Relaxed surfaces of Ag3Al10Si4Na4 (I4/mmm)

Miller indices refer to the conventional cell with roughly a = 4.1 Å, c = 48.4 Å. A slab's termination, or an adsorbate's site, needn't be the most stable one. Unless it was free, the lattice is the bulk crystal's, which may come from another functional.

A (001) slab (3 Ag, 10 Al, 4 Na and 4 Si atoms), relaxed in r2SCAN with the first 13 atoms held:
21
Lattice="4.1244 0 0 0 4.1244 0 0 0 37.0638" pbc="T T F"
Ag 0 0 11.653
Al 2.062 0 13.236
Al 0 2.062 13.236
Ag 2.062 2.062 14.819
Al 2.062 0 16.402
Al 0 2.062 16.402
Si 0 0 17.95
Na 2.062 2.062 19.061
Na 0 0 21.086
Si 2.062 2.062 22.216
Al 2.062 0 23.761
Al 0 2.062 23.761
Ag 0 0 25.37
Na 0 0 7.457
Si 2.062 2.062 8.513
Al 2.062 0 10.075
Al 0 2.062 10.075
Al 2.062 0 26.994
Al 0 2.062 26.994
Si 2.062 2.062 28.547
Na 0 0 29.62
